Relaxed point defects in Na3Sc2V3O12 (Ia-3d)

Each is one defect in a periodic cell, named by the atoms that it adds and removes. Nearby atoms may have rearranged, and its site needn't be the most stable one. Unless it was free, the lattice is the bulk crystal's, which may come from another functional.

One O vacancy (Na12O47Sc8V12), relaxed in r2SCAN:
79
Lattice="6.2861 6.2861 -6.2861 6.2861 6.2861 6.2861 6.2861 -6.2861 6.2861" pbc="T T T"
O 7.509 3.753 -3.621
Sc 9.443 3.159 -3.11
Na 7.911 6.289 -3.081
O 9.961 5.104 -2.506
O 5.894 5.734 -2.005
Na 6.293 3.181 -1.551
O 8.838 2.65 -1.171
O 3.761 3.673 -1.183
O 10.045 8.968 -1.175
O 8.246 6.837 -0.61
O 10.643 0.535 -0.527
O 11.949 4.388 -0.491
Sc 6.284 0.038 0.024
Na 3.14 1.617 0.046
Na 9.433 4.748 0.031
Sc 12.573 6.334 0.021
V 9.436 7.895 0.02
V 9.436 1.609 0.052
O 5.666 1.973 0.541
O 6.894 4.38 0.522
O 8.208 0.573 0.646
O 10.637 6.84 0.638
O 11.971 10.7 0.592
O 1.91 -0.462 0.671
O 10.067 2.676 1.234
V 6.278 3.186 1.586
Na 12.605 3.328 1.604
V 12.577 9.461 1.612
O 5.778 -0.583 1.965
O 13.082 5.715 1.963
O 9.841 -1.207 2.508
O 8.911 5.116 2.539
O 3.66 1.233 2.563
O 7.481 2.586 2.645
O 5.071 3.8 2.642
O 11.364 8.848 2.657
V 7.85 6.31 3.14
Sc 9.417 -3.112 3.164
V 4.721 0.029 3.167
Na 7.83 0.047 3.159
Sc 9.434 3.162 3.178
Sc 15.712 3.178 3.169
Na 10.992 6.327 3.174
V 14.143 6.322 3.168
V 10.855 -0.049 3.286
O 13.756 2.565 3.644
O 7.476 -2.536 3.726
O 11.362 3.819 3.696
O 9.879 1.272 3.811
O 15.193 5.117 3.782
O 8.887 7.509 3.778
O 5.772 0.652 4.369
O 6.766 5.696 4.351
O 13.088 6.938 4.371
Na 6.273 3.163 4.731
V 12.57 3.182 4.731
V 6.272 -3.133 4.776
O 8.802 3.737 5.114
O 8.214 -0.488 5.698
O 10.616 5.824 5.722
O 11.963 1.981 5.788
O 13.187 4.383 5.788
O 6.863 -4.319 5.887
Sc 12.582 0.027 6.243
Sc 6.299 6.282 6.226
V 9.438 -1.532 6.288
Na 9.433 1.615 6.281
V 9.413 4.768 6.332
Na 15.713 4.757 6.363
O 6.89 1.984 6.816
O 10.648 -0.473 6.882
O 8.832 -2.57 7.512
O 15.086 2.639 7.514
O 10.035 3.698 7.518
Na 12.578 3.16 7.885
O 13.095 0.633 8.218
O 8.923 1.227 8.835
Na 10.995 0.006 9.389
O 11.371 2.53 9.993
